Relaxed point defects in Ca2MgO3 (P-3m1)

Each is one defect in a periodic cell, named by the atoms that it adds and removes. Nearby atoms may have rearranged, and its site needn't be the most stable one. Unless it was free, the lattice is the bulk crystal's, which may come from another functional.

In in place of one Mg atom (Ca18InMg8O27, charge -1), loosely relaxed in r2SCAN:
54
Lattice="-9.7709 0 0 -4.8854 -8.4618 0 -4.8854 2.8206 7.999" pbc="T T T"
O -9.761 -7.532 1.16
O -12.876 -7.444 1.215
O -6.653 -7.441 1.207
O -11.392 -4.705 1.157
O -8.129 -4.704 1.159
O -4.877 -4.676 1.188
O -9.761 -2.052 1.214
O -6.475 -1.903 1.187
O -3.274 -1.902 1.189
Ca -14.646 -6.57 2.525
Ca -11.402 -0.953 2.524
Ca -8.119 -0.952 2.529
Ca -11.365 -6.573 2.609
Ca -8.153 -6.575 2.614
Ca -13.016 -3.77 2.591
Ca -9.76 -3.796 2.61
Ca -6.506 -3.765 2.594
Ca -4.879 -0.945 2.594
O -9.761 -0.005 3.863
O -16.271 -5.636 3.989
O -13.022 -5.634 3.989
O -9.764 -5.647 4.034
O -14.643 -2.828 4.005
O -11.404 -2.828 3.987
O -8.121 -2.832 3.989
O -13.024 -0.015 3.989
O -6.493 -0.013 3.991
Ca -9.762 -1.819 5.321
Ca -11.333 0.903 5.327
Ca -8.193 0.903 5.322
Ca -14.646 -4.715 5.407
Ca -13.01 -1.883 5.408
Ca -6.51 -1.884 5.405
Ca -11.367 -4.719 5.469
Ca -8.15 -4.715 5.474
Ca -4.876 0.953 5.474
O -16.262 -3.761 6.817
O -13.026 -3.763 6.815
O -9.752 -3.407 6.778
O -14.645 -0.961 6.817
O -11.382 -0.944 6.817
O -8.137 -0.942 6.818
O -12.707 1.694 6.782
O -6.809 1.687 6.776
O -9.759 1.869 6.817
In -9.76 -5.646 7.87
Mg -14.641 -2.828 7.991
Mg -11.392 -2.756 7.976
Mg -8.128 -2.756 7.976
Mg -12.958 -0.044 7.975
Mg -9.759 -0.007 7.986
Mg -6.562 -0.045 7.976
Mg -11.326 2.783 7.976
Mg -8.195 2.782 7.977

In in place of one Mg atom (Ca48InMg23O72, charge +1), relaxed in r2SCAN:
144
Lattice="4.8854 8.4618 -7.999 4.8854 8.4618 7.999 9.7709 -5.6412 -7.999" pbc="T T T"
Ca 13.008 1.869 -13.383
Ca 14.656 4.724 -13.382
O 11.399 2.82 -11.997
O 13.027 5.641 -11.997
Ca 11.397 0.939 -10.571
Ca 9.77 3.76 -10.577
Ca 13.025 3.762 -10.571
Ca 8.153 6.575 -10.592
Ca 11.4 6.583 -10.577
Ca 14.656 6.584 -10.571
O 11.401 -0.942 -9.16
O 9.771 1.881 -9.161
O 13.028 1.881 -9.162
O 8.141 4.702 -9.163
O 11.398 4.702 -9.161
O 14.656 4.7 -9.162
O 6.526 7.515 -9.169
O 9.769 7.523 -9.163
O 13.027 7.521 -9.161
O 16.287 7.521 -9.16
Mg 9.769 0.008 -8.001
Mg 8.147 2.812 -7.999
Mg 11.399 2.822 -7.999
Mg 6.546 5.585 -7.999
Mg 9.777 5.638 -8
Mg 13.026 5.64 -7.999
Mg 8.208 8.463 -7.999
Mg 11.409 8.462 -7.999
Mg 14.648 8.459 -8.001
O 9.771 -1.888 -6.839
O 8.143 0.937 -6.838
O 11.398 0.938 -6.839
O 6.515 3.762 -6.836
O 9.769 3.761 -6.839
O 13.028 3.76 -6.837
O 4.886 6.566 -6.828
O 8.135 6.585 -6.841
O 11.398 6.582 -6.839
O 14.657 6.583 -6.839
O 6.527 9.41 -6.828
O 9.77 9.4 -6.836
O 13.03 9.402 -6.838
O 16.291 9.405 -6.839
Ca 8.14 -0.936 -5.415
Ca 11.401 -0.935 -5.418
Ca 6.515 1.879 -5.418
Ca 9.771 1.883 -5.42
Ca 13.025 1.879 -5.427
Ca 4.886 4.686 -5.406
Ca 8.147 4.697 -5.414
Ca 11.396 4.702 -5.426
Ca 14.656 4.703 -5.427
Ca 6.535 7.509 -5.382
Ca 9.777 7.519 -5.414
Ca 13.026 7.52 -5.42
Ca 16.281 7.516 -5.418
Ca 8.156 10.349 -5.406
Ca 11.401 10.341 -5.418
Ca 14.651 10.342 -5.416
O 4.885 -2.82 -3.999
O 6.513 -0.001 -3.999
O 9.771 -0.003 -4.001
O 4.883 2.819 -3.999
O 8.141 2.819 -4
O 11.401 2.819 -4
O 3.256 5.641 -4
O 6.512 5.642 -3.999
O 9.771 5.641 -4
O 13.029 5.64 -4
O 4.884 8.462 -4.008
O 8.141 8.463 -3.999
O 11.4 8.463 -4
O 14.658 8.463 -4.001
O 6.513 11.283 -4
O 9.771 11.285 -3.999
O 13.028 11.283 -4
Ca 4.89 0.941 -2.584
Ca 8.14 0.941 -2.581
Ca 11.385 0.933 -2.593
Ca 3.26 3.766 -2.581
Ca 6.515 3.762 -2.579
Ca 9.765 3.763 -2.585
Ca 13.006 3.773 -2.617
Ca 4.886 6.579 -2.572
Ca 8.145 6.58 -2.573
Ca 11.394 6.585 -2.585
Ca 14.655 6.596 -2.593
Ca 6.516 9.403 -2.572
Ca 9.77 9.4 -2.579
Ca 13.026 9.403 -2.581
Ca 8.14 12.217 -2.581
Ca 11.401 12.219 -2.584
O 3.251 1.877 -1.16
O 6.511 1.88 -1.161
O 9.771 1.882 -1.164
O 13.015 1.873 -1.171
O 4.884 4.699 -1.16
O 8.143 4.7 -1.16
O 11.406 4.697 -1.158
O 14.656 4.716 -1.171
O 6.513 7.522 -1.163
O 9.773 7.522 -1.16
O 13.026 7.521 -1.164
O 8.143 10.344 -1.16
O 11.399 10.345 -1.161
O 9.77 13.17 -1.16
In 0 0 0.001
Mg 4.893 2.824 0.002
Mg 8.132 2.82 0
Mg 11.334 2.82 -0.001
Mg 1.661 2.876 0
Mg 6.515 5.642 -0.001
Mg 9.764 5.645 0.001
Mg 3.262 5.651 0
Mg 12.996 5.698 0
Mg 4.885 8.462 0
Mg 8.142 8.46 -0.001
Mg 11.395 8.47 0
Mg 6.508 11.273 0
Mg 9.772 11.274 0.002
Mg 8.109 14.047 0
O 3.254 3.761 1.161
O 6.514 3.761 1.162
O 9.772 3.759 1.163
O 13.015 3.768 1.17
O 4.886 6.582 1.163
O 8.143 6.58 1.162
O 11.401 6.58 1.163
O 6.513 9.401 1.163
O 9.77 9.401 1.162
O 8.14 12.224 1.161
Ca 4.885 4.699 2.572
Ca 8.142 4.699 2.578
Ca 11.388 4.707 2.593
Ca 6.516 7.52 2.572
Ca 9.772 7.522 2.578
Ca 8.144 10.343 2.572
O 3.257 5.641 4
O 6.514 5.641 3.997
O 4.886 8.461 4.008
O 8.142 8.461 3.997
O 6.514 11.282 4
Ca 4.886 6.558 5.383
Ca 6.534 9.413 5.383
